Relaxed structures from a DFT study of C on O's site in Ta2O5 (C2/c)

They can include metastable forms and reference structures, such as a clean host or a free molecule. Learned potentials proposed many of the starting structures, and made any amorphous part.

A periodic cell (CO49Ta20, charge -1, atomic moments summing to 0.6 μB), relaxed in r2SCAN:
70
Lattice="6.4114 -7.3006 0.0282 -7.7548 -2.4335 5.341 -5.068 -7.3006 -5.3974" pbc="T T T"
Ta -0.766 -13.408 -4.121
O -5.401 -6.821 -4.052
Ta -3.65 -10.972 -3.951
Ta -3.638 -6.08 -3.967
O -1.785 -14.945 -3.377
O -1.789 -10.083 -3.383
O 2.137 -11.833 -2.942
O -4.286 -9.47 -2.818
O -0.775 -12.432 -2.556
O -7.21 -10.016 -2.606
O -0.77 -7.56 -2.554
O -3.285 -11.819 -2.012
O 3.191 -9.328 -2.03
O -3.284 -6.94 -2.034
Ta -7.865 -8.516 -1.471
O -6.069 -12.661 -1.356
Ta -1.458 -10.941 -1.433
O 0.3 -10.171 -1.364
O -6.091 -7.826 -1.405
Ta -1.437 -6.056 -1.441
Ta -4.303 -13.379 -1.28
Ta 2.044 -10.923 -1.309
Ta -4.3 -8.47 -1.261
O 0.336 -5.344 -1.34
Ta 2.112 -6.066 -1.239
O -2.454 -14.258 -0.705
O -8.856 -11.825 -0.716
O -2.445 -9.386 -0.705
O -2.488 -4.529 -0.724
O 3.96 -6.963 -0.648
C -4.968 -5.219 -0.277
O -4.951 -14.907 -0.213
O -4.955 -9.986 -0.161
O 1.433 -7.57 -0.144
O 1.44 -2.7 -0.117
O -7.827 -14.33 0.136
O -1.428 -11.906 0.134
O -7.854 -9.472 0.102
O -1.435 -7.025 0.126
O -1.424 -2.188 0.126
O -10.357 -10.087 0.643
O -3.943 -2.74 0.631
O -3.954 -12.512 0.651
O -3.917 -7.692 0.69
O 2.449 -5.217 0.723
Ta -8.536 -10.974 1.224
Ta -8.522 -6.114 1.219
Ta -2.16 -3.697 1.231
O -6.74 -11.652 1.324
O -0.319 -9.257 1.333
Ta -2.098 -8.535 1.257
O -6.782 -6.855 1.317
O -0.36 -4.367 1.336
Ta -4.956 -10.963 1.412
Ta 1.445 -8.537 1.427
Ta -4.99 -6.16 1.418
O -9.536 -7.655 1.95
O -3.102 -10.069 1.971
O -3.12 -5.232 2.011
O -5.625 -9.438 2.515
O 0.778 -7.017 2.529
O -5.643 -4.648 2.557
O -2.084 -7.566 2.824
O -8.501 -5.134 2.78
O -4.632 -2.095 3.341
O -4.582 -6.989 3.464
Ta -2.789 -10.951 3.938
O -0.998 -10.224 4.012
Ta -2.786 -6.075 3.95
Ta -5.65 -3.639 4.09

A periodic cell (CO49Ta20, charge +1, atomic moments summing to 0.6 μB), relaxed in r2SCAN:
70
Lattice="6.4114 -7.3006 0.0282 -7.7548 -2.4335 5.341 -5.068 -7.3006 -5.3974" pbc="T T T"
Ta -0.787 -13.422 -4.164
O -5.414 -6.846 -4.105
Ta -3.678 -11 -3.982
Ta -3.672 -6.138 -3.941
O -1.788 -14.961 -3.383
O -1.745 -10.068 -3.403
O -4.274 -9.503 -2.838
O 2.067 -11.985 -2.749
O -0.771 -12.441 -2.611
O -7.172 -10.002 -2.582
O -0.764 -7.558 -2.55
O -3.238 -11.816 -2.021
O 3.125 -9.398 -2.029
O -3.268 -6.993 -2.036
Ta -1.417 -10.844 -1.614
O 0.327 -10.115 -1.49
Ta -7.846 -8.479 -1.495
O -6.062 -12.656 -1.356
O -6.064 -7.784 -1.408
Ta -1.456 -6.113 -1.407
Ta -4.284 -13.339 -1.257
Ta -4.314 -8.521 -1.27
Ta 2.078 -6.07 -1.253
O 0.296 -5.357 -1.312
Ta 2.073 -10.917 -1.246
O -2.381 -14.19 -0.685
O -8.853 -11.801 -0.705
O -2.434 -9.465 -0.659
O 3.934 -6.976 -0.684
O -2.652 -4.644 -0.636
O -4.973 -9.993 -0.162
O -4.906 -14.806 -0.086
O 1.43 -7.575 -0.118
O 1.437 -2.691 -0.111
O -0.671 -11.978 -0.028
C -5.784 -4.928 -0.005
O -7.844 -14.338 0.102
O -7.835 -9.415 0.11
O -1.474 -2.246 0.07
O -1.406 -7.064 0.154
O -3.769 -12.416 0.618
O -3.922 -7.613 0.604
O -10.349 -10.067 0.662
O 2.446 -5.226 0.694
O -3.984 -2.797 0.673
Ta -8.475 -10.914 1.182
O -6.719 -11.678 1.264
Ta -2.108 -8.537 1.27
Ta -8.507 -6.219 1.252
O -0.369 -4.404 1.322
Ta -2.145 -3.669 1.252
Ta -4.956 -10.962 1.418
O -0.341 -9.264 1.371
O -6.75 -6.889 1.419
Ta 1.421 -8.532 1.453
Ta -4.955 -6.121 1.455
O -3.138 -10.053 2
O -9.533 -7.624 2.015
O -3.16 -5.214 1.995
O -5.655 -9.476 2.512
O 0.784 -7.035 2.588
O -5.633 -4.615 2.597
O -8.48 -5.063 2.698
O -2.127 -7.546 2.819
O -4.658 -6.961 3.415
O -4.61 -2.07 3.375
Ta -2.776 -10.937 3.907
Ta -2.782 -6.054 3.952
O -1.019 -10.208 4.055
Ta -5.65 -3.614 4.116

A periodic cell (CO49Ta20, charge +3, atomic moments summing to 0.7 μB), relaxed in r2SCAN:
70
Lattice="6.4114 -7.3006 0.0282 -7.7548 -2.4335 5.341 -5.068 -7.3006 -5.3974" pbc="T T T"
Ta -0.735 -13.431 -4.133
O -5.381 -6.848 -4.083
Ta -3.549 -10.982 -4.019
Ta -3.63 -6.088 -3.992
O -1.803 -14.989 -3.405
O -1.764 -10.095 -3.429
O -4.3 -9.461 -2.989
O 2.061 -11.944 -2.797
O -0.777 -12.473 -2.561
O -7.209 -10.021 -2.62
O -0.762 -7.588 -2.564
O -3.269 -11.812 -2.054
O 3.106 -9.362 -2.083
O -3.266 -6.977 -2.083
Ta -1.411 -10.955 -1.455
Ta -7.806 -8.498 -1.474
Ta -1.445 -6.116 -1.477
Ta 2.22 -10.826 -1.372
Ta -4.274 -8.535 -1.409
O -6.044 -7.788 -1.413
O -6.048 -12.631 -1.336
O 0.381 -10.322 -1.326
O 0.324 -5.405 -1.328
Ta -4.264 -13.294 -1.217
Ta 2.071 -6.179 -1.193
O -2.445 -14.257 -0.714
O -8.848 -11.829 -0.743
O -2.452 -9.395 -0.732
O 3.968 -6.964 -0.697
O -2.652 -4.624 -0.65
O -4.966 -10.01 -0.276
O -4.958 -14.857 -0.188
O 1.495 -7.723 -0.165
O 1.48 -2.771 -0.249
O -7.837 -14.356 0.127
O -1.446 -11.891 0.13
O -7.832 -9.479 0.093
O -1.437 -7.049 0.121
O -1.726 -2.254 0.071
O -3.957 -7.634 0.549
O -3.938 -12.489 0.648
O -10.354 -10.08 0.589
O 2.462 -5.272 0.672
O -4.331 -3.17 0.789
C -5.119 -4.267 1.093
Ta -8.448 -10.993 1.201
Ta -2.069 -8.563 1.209
Ta -8.5 -6.096 1.211
O -6.698 -11.687 1.322
Ta -4.951 -10.876 1.329
O -6.692 -6.744 1.276
O -0.281 -4.411 1.321
Ta -2.026 -3.772 1.272
O -0.339 -9.257 1.393
Ta 1.374 -8.393 1.592
Ta -4.869 -6.349 1.567
O -3.123 -10.098 1.984
O -9.55 -7.628 1.962
O -3.083 -5.279 2.037
O -5.613 -4.32 2.326
O -5.614 -9.407 2.465
O 0.693 -6.936 2.513
O -2.178 -7.589 2.79
O -8.524 -5.141 2.792
O -4.685 -6.925 3.404
O -4.64 -2.048 3.355
Ta -2.755 -10.924 3.915
Ta -2.715 -6.086 3.961
O -1 -10.272 4.097
Ta -5.601 -3.595 4.197

A periodic cell (CO49Ta20, charge +6), relaxed in r2SCAN:
70
Lattice="6.4114 -7.3006 0.0282 -7.7548 -2.4335 5.341 -5.068 -7.3006 -5.3974" pbc="T T T"
Ta -0.785 -13.454 -4.119
O -5.426 -6.876 -4.063
Ta -3.696 -11.033 -4.028
Ta -3.77 -5.996 -3.822
O -1.704 -10.057 -3.413
O -1.822 -14.967 -3.335
O -4.253 -9.498 -2.964
O 2.037 -11.892 -2.68
O -0.731 -12.478 -2.538
O -7.131 -9.991 -2.523
O -0.746 -7.571 -2.442
O -3.232 -11.826 -2.036
O 3.155 -9.336 -1.995
O -3.288 -6.983 -1.989
Ta -1.409 -10.853 -1.715
Ta -7.825 -8.493 -1.452
Ta -4.337 -8.563 -1.386
O -6.066 -7.774 -1.372
Ta -4.241 -13.379 -1.27
O -6.029 -12.663 -1.319
O 0.339 -10.251 -1.287
Ta -1.479 -6.094 -1.339
O 0.292 -5.36 -1.322
Ta 2.187 -10.746 -1.201
Ta 2.017 -6.134 -1.148
O 3.961 -6.949 -0.675
O -2.41 -14.226 -0.638
O -8.835 -11.763 -0.635
O -2.379 -9.475 -0.637
O -2.6 -4.576 -0.594
O -4.946 -10.063 -0.256
O 1.47 -2.735 -0.205
O 1.407 -7.647 -0.139
O -4.915 -14.805 -0.049
O -1.039 -12.053 0.115
O -5.166 -5.122 0.107
O -1.436 -2.139 0.142
O -7.813 -14.357 0.152
O -7.837 -9.385 0.196
O -1.4 -7.051 0.23
C -6.392 -5.372 0.396
O -3.929 -7.809 0.505
O -3.826 -12.436 0.706
O 2.456 -5.259 0.698
O -3.966 -2.777 0.694
O -10.382 -10.029 0.766
Ta -2.017 -8.641 1.163
O -6.542 -6.378 1.248
Ta -8.349 -10.879 1.301
Ta -8.771 -6.15 1.329
O -0.373 -4.434 1.302
Ta -2.08 -3.56 1.255
O -6.649 -11.666 1.405
Ta -4.932 -10.801 1.42
O -0.316 -9.337 1.456
Ta 1.442 -8.541 1.511
Ta -4.403 -6.49 1.708
O -3.075 -10.091 2.025
O -9.575 -7.657 2.079
O -3.297 -5.021 2.109
O -5.572 -9.29 2.451
O -2.606 -7.369 2.594
O 0.724 -7.061 2.584
O -8.486 -5.124 2.81
O -4.614 -2.172 3.366
O -4.856 -6.801 3.494
Ta -2.706 -10.864 3.944
O -0.911 -10.226 4.019
Ta -2.713 -5.982 4.093
Ta -5.576 -3.468 4.5

A periodic cell (CO49Ta20, charge +5, atomic moments summing to 0.8 μB), relaxed in r2SCAN:
70
Lattice="6.4114 -7.3006 0.0282 -7.7548 -2.4335 5.341 -5.068 -7.3006 -5.3974" pbc="T T T"
Ta -0.778 -13.436 -4.136
O -5.423 -6.881 -4.066
Ta -3.688 -11.031 -4.014
Ta -3.774 -5.993 -3.816
O -1.694 -10.063 -3.413
O -1.825 -14.958 -3.331
O -4.247 -9.502 -2.945
O 2.035 -11.892 -2.673
O -0.726 -12.486 -2.535
O -7.111 -9.965 -2.522
O -0.756 -7.573 -2.455
O -3.23 -11.829 -2.029
O 3.148 -9.341 -1.998
O -3.289 -6.978 -1.996
Ta -1.401 -10.865 -1.712
Ta -7.832 -8.478 -1.461
Ta -4.342 -8.544 -1.369
O -6.07 -7.76 -1.366
Ta -4.279 -13.364 -1.262
O -6.059 -12.685 -1.332
O 0.347 -10.254 -1.284
Ta -1.474 -6.093 -1.342
O 0.288 -5.367 -1.34
Ta 2.192 -10.752 -1.182
Ta 2.032 -6.126 -1.161
O -2.376 -9.492 -0.65
O 3.953 -6.959 -0.677
O -2.41 -14.222 -0.635
O -8.85 -11.748 -0.638
O -2.587 -4.57 -0.601
O -4.956 -10.068 -0.261
O 1.47 -2.721 -0.189
O 1.39 -7.625 -0.126
O -4.918 -14.805 -0.044
O -7.821 -14.362 0.146
O -1.024 -12.057 0.115
O -5.153 -5.13 0.113
O -1.435 -2.14 0.129
O -7.84 -9.382 0.191
O -1.391 -7.055 0.222
C -6.376 -5.381 0.403
O -3.905 -7.826 0.491
O -3.82 -12.435 0.702
O 2.449 -5.265 0.717
O -3.959 -2.759 0.691
O -10.391 -10.024 0.767
Ta -2.031 -8.645 1.15
Ta -8.351 -10.881 1.286
O -6.541 -6.376 1.263
Ta -8.753 -6.158 1.316
O -0.358 -4.433 1.296
Ta -2.074 -3.569 1.274
O -6.651 -11.667 1.404
Ta -4.929 -10.808 1.411
O -0.317 -9.34 1.439
Ta 1.434 -8.528 1.509
Ta -4.368 -6.494 1.759
O -3.08 -10.101 2.017
O -9.575 -7.655 2.073
O -3.264 -4.972 2.086
O -5.572 -9.296 2.443
O -2.581 -7.405 2.597
O 0.717 -7.067 2.598
O -8.489 -5.125 2.801
O -4.611 -2.167 3.371
O -4.877 -6.815 3.57
Ta -2.711 -10.876 3.942
O -0.918 -10.222 4.01
Ta -2.78 -5.996 4.045
Ta -5.585 -3.461 4.499

A periodic cell (CO49Ta20, charge -2), relaxed in r2SCAN:
70
Lattice="6.4114 -7.3006 0.0282 -7.7548 -2.4335 5.341 -5.068 -7.3006 -5.3974" pbc="T T T"
Ta -0.775 -13.404 -4.14
O -5.421 -6.794 -4.118
Ta -3.647 -10.97 -3.937
Ta -3.628 -6.154 -3.849
O -1.786 -14.946 -3.386
O -1.789 -10.071 -3.388
O 2.091 -11.826 -2.861
O -4.34 -9.527 -2.85
O -0.752 -12.432 -2.57
O -7.192 -10.004 -2.603
O -0.702 -7.576 -2.558
O -3.258 -11.84 -2.029
O 3.149 -9.385 -1.954
C -3.3 -6.928 -2.008
Ta -7.852 -8.498 -1.472
Ta -1.545 -6.118 -1.45
O -6.076 -12.649 -1.385
Ta -1.464 -10.952 -1.442
O -6.102 -7.806 -1.362
O 0.351 -5.323 -1.405
Ta 2.099 -10.913 -1.265
O 0.321 -10.221 -1.343
Ta -4.291 -8.474 -1.302
Ta 2.054 -6.026 -1.251
Ta -4.323 -13.426 -1.228
O -2.416 -14.242 -0.71
O -8.855 -11.824 -0.744
O -2.47 -9.425 -0.671
O 3.975 -6.953 -0.667
O -2.46 -4.484 -0.694
O -4.919 -14.868 -0.177
O -4.952 -5.128 -0.167
O -4.997 -10.036 -0.14
O 1.442 -7.565 -0.141
O 1.456 -2.712 -0.13
O -7.86 -14.311 0.105
O -1.408 -11.898 0.129
O -7.852 -9.476 0.096
O -1.424 -2.151 0.144
O -1.409 -7.021 0.185
O -10.346 -10.094 0.616
O -3.922 -12.499 0.667
O -3.971 -7.677 0.711
O 2.455 -5.22 0.68
O -3.958 -2.768 0.67
Ta -8.507 -10.97 1.223
Ta -2.11 -8.523 1.235
Ta -8.515 -6.098 1.231
Ta -2.111 -3.673 1.22
O -6.739 -11.697 1.32
O -0.335 -9.256 1.341
O -6.731 -6.805 1.298
O -0.344 -4.401 1.312
Ta -4.967 -10.955 1.415
Ta 1.429 -8.525 1.434
Ta -4.963 -6.104 1.402
O -9.51 -7.612 1.924
O -3.115 -10.084 2.002
O -3.12 -5.217 1.978
O -5.63 -9.476 2.536
O 0.778 -7.028 2.539
O -5.629 -4.61 2.532
O -2.108 -7.582 2.827
O -8.503 -5.118 2.79
O -4.617 -6.949 3.345
O -4.634 -2.094 3.338
Ta -2.782 -10.913 3.941
Ta -2.778 -6.067 3.924
O -0.995 -10.226 4.025
Ta -5.636 -3.632 4.108

A periodic cell (CO49Ta20), relaxed in r2SCAN:
70
Lattice="6.4114 -7.3006 0.0282 -7.7548 -2.4335 5.341 -5.068 -7.3006 -5.3974" pbc="T T T"
Ta -0.746 -13.422 -4.127
Ta -3.643 -10.993 -4.004
O -5.38 -6.813 -4.041
Ta -3.611 -6.08 -3.924
O -1.761 -14.952 -3.37
O -1.803 -10.131 -3.437
O -4.351 -9.575 -2.851
O 2.12 -11.974 -2.729
O -0.74 -12.449 -2.561
O -7.151 -10 -2.518
O -1.426 -7.673 -2.547
C -2.808 -7.288 -2.244
O -3.266 -11.845 -2.039
O 3.132 -9.41 -1.989
Ta -1.473 -10.97 -1.462
O 0.373 -5.47 -1.507
O -6.071 -12.655 -1.356
O 0.304 -10.197 -1.375
Ta -7.824 -8.473 -1.426
O -6.041 -7.763 -1.376
Ta -4.301 -13.381 -1.255
Ta -4.279 -8.529 -1.328
Ta 2.136 -6.076 -1.256
Ta -1.496 -5.936 -1.314
Ta 2.05 -10.881 -1.212
O -2.41 -14.225 -0.709
O -8.857 -11.825 -0.704
O -2.442 -9.426 -0.667
O 3.984 -6.963 -0.669
O -2.489 -4.461 -0.646
O -4.882 -14.901 -0.205
O -4.916 -10.055 -0.192
O 1.47 -7.594 -0.153
O -4.968 -5.12 -0.156
O 1.442 -2.715 -0.173
O -7.841 -14.333 0.107
O -1.431 -11.881 0.13
O -7.855 -9.418 0.169
O -1.379 -6.995 0.197
O -1.449 -2.145 0.16
O -10.375 -10.081 0.524
O -3.928 -7.641 0.64
O -3.945 -12.52 0.673
O 2.463 -5.24 0.677
O -3.958 -2.781 0.678
Ta -8.591 -11.021 1.107
Ta -2.095 -8.549 1.212
Ta -8.494 -6.099 1.229
O -0.318 -9.246 1.346
O -6.722 -6.817 1.291
O -0.359 -4.407 1.263
Ta -2.112 -3.632 1.302
O -6.8 -11.572 1.411
Ta -4.953 -10.959 1.396
Ta -4.96 -6.111 1.403
Ta 1.445 -8.506 1.453
O -9.516 -7.581 1.95
O -3.115 -10.092 1.987
O -3.112 -5.202 2.003
O -5.57 -9.462 2.503
O 0.782 -7.014 2.538
O -5.618 -4.611 2.511
O -2.103 -7.595 2.82
O -8.491 -5.139 2.808
O -4.611 -6.95 3.346
O -4.594 -2.088 3.344
Ta -2.789 -10.952 3.931
Ta -2.756 -6.117 3.904
O -1.025 -10.203 3.995
Ta -5.679 -3.601 4.065

A periodic cell (CO49Ta20, charge +2), relaxed in r2SCAN:
70
Lattice="6.4114 -7.3006 0.0282 -7.7548 -2.4335 5.341 -5.068 -7.3006 -5.3974" pbc="T T T"
Ta -0.716 -13.446 -4.1
Ta -3.625 -11.005 -4.033
O -5.334 -6.791 -3.981
Ta -3.563 -6.06 -4.007
O -1.806 -10.19 -3.45
O -1.771 -14.948 -3.345
O -4.276 -9.466 -2.893
O 2.313 -12.022 -2.628
O -0.734 -12.472 -2.53
O -1.311 -7.82 -2.521
O -7.162 -9.997 -2.421
O -3.287 -11.821 -2.03
O 3.108 -9.379 -1.979
C -2.422 -7.312 -1.795
Ta -1.409 -5.415 -1.603
Ta -1.448 -10.93 -1.532
O -6.091 -12.626 -1.351
O 0.308 -10.177 -1.411
Ta -7.842 -8.454 -1.409
O 0.444 -5.365 -1.355
Ta -4.314 -13.308 -1.278
Ta -4.325 -8.62 -1.277
O -6.054 -7.775 -1.347
Ta 2.038 -10.88 -1.154
Ta 2.195 -6.108 -1.231
O -2.461 -14.199 -0.683
O -8.889 -11.835 -0.696
O 3.999 -6.997 -0.66
O -2.497 -9.518 -0.649
O -2.474 -4.301 -0.557
O -1.801 -6.997 -0.502
O -5.005 -14.835 -0.16
O -4.966 -10.062 -0.16
O 1.423 -2.725 -0.181
O 1.468 -7.574 -0.141
O -4.966 -5.116 -0.141
O -7.832 -14.382 0.081
O -1.372 -11.814 0.146
O -7.892 -9.428 0.183
O -1.436 -2.089 0.266
O -10.421 -10.086 0.596
O -3.959 -7.668 0.644
O -3.948 -12.498 0.684
O 2.488 -5.243 0.691
O -3.99 -2.754 0.711
Ta -8.589 -11.005 1.132
Ta -8.453 -5.971 1.12
O -0.376 -9.113 1.242
Ta -2.214 -8.624 1.217
O -6.738 -6.799 1.279
O -0.372 -4.385 1.33
O -6.805 -11.658 1.376
Ta -5.025 -11.001 1.447
Ta -4.963 -6.118 1.421
Ta -2.115 -3.608 1.387
Ta 1.416 -8.488 1.463
O -9.438 -7.651 1.804
O -3.081 -10.125 2.015
O -3.145 -5.169 2.011
O -5.6 -9.458 2.498
O -5.662 -4.61 2.5
O 0.759 -7.003 2.57
O -2.096 -7.497 2.689
O -8.611 -5.381 2.919
O -4.595 -6.964 3.337
O -4.637 -2.075 3.366
Ta -2.771 -6.103 3.919
Ta -2.795 -11.027 3.987
O -1.042 -10.267 3.958
Ta -5.674 -3.62 4.052

A periodic cell (CO49Ta20, charge +4), relaxed in r2SCAN:
70
Lattice="6.4114 -7.3006 0.0282 -7.7548 -2.4335 5.341 -5.068 -7.3006 -5.3974" pbc="T T T"
Ta -0.719 -13.414 -4.098
O -5.344 -6.786 -4.099
Ta -3.541 -10.915 -4.01
O -1.792 -14.954 -3.396
O -1.727 -10.092 -3.405
O -4.17 -9.312 -2.909
O -7.191 -10.013 -2.561
O -1.078 -7.502 -2.589
O -0.751 -12.459 -2.525
O -4.263 -5.266 -2.382
O 3.131 -9.417 -2.052
O -3.244 -11.755 -2.032
Ta -1.404 -10.92 -1.458
Ta -7.89 -8.505 -1.481
O -6.049 -12.576 -1.361
O 0.452 -10.371 -1.373
O -6.127 -7.834 -1.391
C -4.388 -6.146 -1.396
Ta -1.253 -5.94 -1.442
Ta -4.263 -13.237 -1.309
O 0.455 -5.315 -1.3
Ta -4.375 -8.6 -1.226
Ta 2.204 -6.204 -1.159
Ta 2.258 -10.735 -1.065
O -2.514 -14.249 -0.703
O -8.847 -11.814 -0.733
O -2.46 -9.365 -0.735
O 4.003 -6.976 -0.675
O -2.42 -4.497 -0.693
O -4.807 -5.513 -0.352
O -5.062 -14.811 -0.279
O -5.06 -10.067 -0.248
O 1.448 -7.671 -0.184
O 1.469 -2.742 -0.231
O -7.825 -14.329 0.12
O -1.449 -11.885 0.127
O -7.883 -9.437 0.126
O -1.505 -6.996 0.055
O -1.481 -2.191 0.113
O -10.385 -10.09 0.519
O -3.974 -12.5 0.646
O -3.991 -7.744 0.7
O 2.496 -5.216 0.699
O -4.004 -2.845 0.678
Ta -11.301 -8.56 1.115
Ta -8.496 -10.96 1.187
Ta -2.1 -8.52 1.218
Ta -8.517 -6.072 1.171
O -0.335 -9.237 1.31
O -6.74 -6.812 1.295
Ta -2.022 -3.706 1.305
O -6.746 -11.631 1.403
Ta -4.954 -10.921 1.402
O -0.254 -4.346 1.402
Ta 1.384 -8.451 1.53
Ta -4.952 -6.28 1.627
O -3.118 -10.093 1.977
O -9.668 -7.619 1.964
O -3.129 -5.237 1.964
O -5.627 -4.584 2.347
O -5.612 -9.433 2.507
O 0.74 -6.951 2.507
O -2.098 -7.546 2.792
O -8.528 -5.166 2.781
O -4.641 -2.095 3.302
O -4.611 -6.973 3.381
Ta -2.668 -10.939 3.924
O -0.937 -10.234 4.012
Ta -2.696 -6.075 3.954
Ta -5.591 -3.721 3.985

A periodic cell (CO49Ta20, charge -1, atomic moments summing to 0.6 μB), relaxed in r2SCAN:
70
Lattice="6.4114 -7.3006 0.0282 -7.7548 -2.4335 5.341 -5.068 -7.3006 -5.3974" pbc="T T T"
Ta -0.773 -13.408 -4.131
O -5.417 -6.801 -4.127
Ta -3.633 -10.98 -3.965
Ta -3.631 -6.133 -3.933
O -1.787 -14.95 -3.386
O -1.791 -10.079 -3.4
O -4.321 -9.51 -2.86
O 2.107 -11.914 -2.805
O -0.756 -12.432 -2.567
O -7.182 -9.998 -2.58
O -0.798 -7.567 -2.547
O -3.265 -11.823 -2.033
O 3.146 -9.403 -1.965
C -3.263 -6.95 -2.007
Ta -7.87 -8.49 -1.459
O -6.076 -12.638 -1.384
Ta -1.457 -10.941 -1.443
O 0.329 -10.217 -1.352
O -6.108 -7.788 -1.363
Ta -1.468 -6.057 -1.402
O 0.384 -5.322 -1.415
Ta -4.314 -13.381 -1.261
Ta -4.34 -8.524 -1.295
Ta 2.098 -6.05 -1.258
Ta 2.094 -10.921 -1.246
O -2.431 -14.233 -0.714
O -8.859 -11.818 -0.729
O -2.472 -9.412 -0.683
O 3.971 -6.956 -0.671
O -2.458 -4.507 -0.69
O -4.933 -14.84 -0.183
O -4.952 -5.137 -0.165
O -5.001 -10.047 -0.134
O 1.443 -7.569 -0.143
O 1.45 -2.711 -0.142
O -7.86 -14.316 0.105
O -1.42 -11.89 0.124
O -7.862 -9.468 0.108
O -1.437 -2.162 0.139
O -1.388 -7.01 0.192
O -10.365 -10.086 0.628
O -3.929 -12.502 0.664
O -3.964 -7.672 0.691
O 2.458 -5.223 0.683
O -3.959 -2.779 0.671
Ta -8.515 -10.973 1.227
Ta -2.113 -8.525 1.231
Ta -8.511 -6.099 1.23
O -6.75 -11.692 1.345
O -0.336 -9.253 1.341
O -6.728 -6.807 1.295
O -0.34 -4.389 1.319
Ta -2.112 -3.661 1.252
Ta -4.963 -10.979 1.427
Ta 1.428 -8.525 1.432
Ta -4.961 -6.114 1.403
O -9.508 -7.603 1.916
O -3.124 -10.081 2.003
O -3.122 -5.21 1.984
O -5.636 -9.483 2.53
O 0.778 -7.024 2.54
O -5.632 -4.607 2.523
O -2.111 -7.575 2.82
O -8.5 -5.116 2.791
O -4.612 -6.95 3.343
O -4.631 -2.089 3.345
Ta -2.771 -10.923 3.937
Ta -2.776 -6.068 3.927
O -0.994 -10.223 4.028
Ta -5.635 -3.64 4.091

A periodic cell (CO49Ta20, charge +1, atomic moments summing to 0.7 μB), relaxed in r2SCAN:
70
Lattice="6.4114 -7.3006 0.0282 -7.7548 -2.4335 5.341 -5.068 -7.3006 -5.3974" pbc="T T T"
Ta -0.722 -13.434 -4.121
Ta -3.639 -11.004 -4.027
O -5.354 -6.804 -4.011
Ta -3.581 -6.054 -3.969
O -1.763 -14.949 -3.362
O -1.814 -10.125 -3.423
O -4.375 -9.558 -2.884
O 2.163 -11.979 -2.714
O -0.742 -12.446 -2.562
O -7.163 -10.006 -2.495
O -1.421 -7.718 -2.49
C -2.73 -7.375 -2.186
O -3.278 -11.833 -2.043
O 3.134 -9.4 -1.986
Ta -1.452 -10.962 -1.474
O 0.405 -5.411 -1.48
O -6.07 -12.646 -1.36
O 0.308 -10.185 -1.376
Ta -7.849 -8.48 -1.421
O -6.064 -7.777 -1.373
Ta -4.291 -13.338 -1.274
Ta -4.34 -8.613 -1.31
Ta 2.163 -6.079 -1.256
Ta -1.449 -5.848 -1.348
Ta 2.054 -10.888 -1.205
O -2.451 -14.238 -0.692
O -8.853 -11.832 -0.697
O -2.461 -9.455 -0.663
O 3.988 -6.962 -0.666
O -2.471 -4.427 -0.643
O -4.954 -14.867 -0.182
O -4.936 -10.101 -0.195
O -4.967 -5.11 -0.154
O 1.446 -2.709 -0.178
O 1.466 -7.577 -0.15
O -7.835 -14.349 0.096
O -1.431 -11.891 0.123
O -1.437 -6.984 0.121
O -7.867 -9.421 0.187
O -1.442 -2.128 0.175
O -10.381 -10.069 0.556
O -3.944 -7.642 0.598
O -3.952 -12.532 0.686
O 2.473 -5.234 0.679
O -3.956 -2.77 0.681
Ta -8.578 -11.041 1.084
Ta -2.101 -8.548 1.184
Ta -8.482 -6.08 1.213
O -0.323 -9.224 1.318
O -6.721 -6.811 1.286
O -0.36 -4.405 1.265
Ta -2.111 -3.621 1.314
O -6.803 -11.592 1.419
Ta -4.952 -10.979 1.43
Ta 1.447 -8.499 1.447
Ta -4.95 -6.115 1.397
O -3.125 -10.08 1.982
O -9.494 -7.621 1.965
O -3.115 -5.196 1.996
O -5.594 -9.463 2.5
O -5.624 -4.607 2.506
O 0.774 -7.021 2.558
O -2.091 -7.583 2.789
O -8.501 -5.15 2.81
O -4.599 -6.954 3.33
O -4.605 -2.086 3.353
Ta -2.783 -10.954 3.937
Ta -2.743 -6.135 3.892
O -1.023 -10.197 3.986
Ta -5.686 -3.607 4.052

A periodic cell (CO49Ta20, charge +3, atomic moments summing to 0.7 μB), relaxed in r2SCAN:
70
Lattice="6.4114 -7.3006 0.0282 -7.7548 -2.4335 5.341 -5.068 -7.3006 -5.3974" pbc="T T T"
Ta -0.732 -13.412 -4.102
O -5.361 -6.787 -4.103
Ta -3.541 -10.9 -4.001
O -1.798 -14.96 -3.396
O -1.727 -10.104 -3.407
O -4.143 -9.265 -2.918
O -7.219 -10.018 -2.564
O -1.085 -7.536 -2.578
O -0.766 -12.466 -2.529
O -4.248 -5.23 -2.41
O 3.129 -9.434 -2.054
O -3.258 -11.748 -2.03
Ta -7.894 -8.503 -1.476
O -6.054 -12.585 -1.359
Ta -1.408 -10.92 -1.442
O 0.44 -10.364 -1.372
O -6.151 -7.892 -1.353
C -4.252 -6.186 -1.417
Ta -1.314 -5.991 -1.417
Ta -4.261 -13.243 -1.314
Ta -4.317 -8.482 -1.261
O 0.412 -5.336 -1.324
Ta 2.171 -6.169 -1.181
Ta 2.25 -10.78 -1.101
O -2.522 -14.244 -0.705
O -8.862 -11.818 -0.733
O -2.431 -9.37 -0.719
O 3.98 -6.973 -0.679
O -2.384 -4.479 -0.681
O -5.072 -14.804 -0.262
O -4.711 -5.532 -0.349
O -4.995 -10.005 -0.233
O 1.441 -7.648 -0.176
O 1.457 -2.744 -0.232
O -7.842 -14.327 0.118
O -1.446 -11.9 0.127
O -7.913 -9.436 0.139
O -1.46 -7.01 0.11
O -1.483 -2.171 0.131
O -10.403 -10.089 0.522
O -3.972 -12.501 0.643
O -3.96 -7.734 0.72
O 2.48 -5.206 0.695
O -4.009 -2.858 0.655
Ta -11.314 -8.55 1.135
Ta -8.5 -10.964 1.182
Ta -2.099 -8.539 1.238
Ta -8.525 -6.087 1.189
O -0.329 -9.256 1.321
O -6.74 -6.807 1.291
Ta -2.029 -3.702 1.3
O -6.748 -11.631 1.371
Ta -4.953 -10.903 1.361
O -0.254 -4.325 1.423
Ta 1.393 -8.469 1.508
Ta -4.948 -6.249 1.578
O -9.648 -7.632 1.949
O -3.124 -10.098 1.986
O -3.111 -5.236 1.982
O -5.624 -4.578 2.349
O -5.624 -9.449 2.515
O 0.746 -6.97 2.515
O -2.091 -7.563 2.815
O -8.53 -5.16 2.783
O -4.658 -2.106 3.3
O -4.614 -6.97 3.355
Ta -2.704 -10.939 3.93
Ta -2.706 -6.076 3.945
O -0.961 -10.241 4.006
Ta -5.609 -3.709 3.989
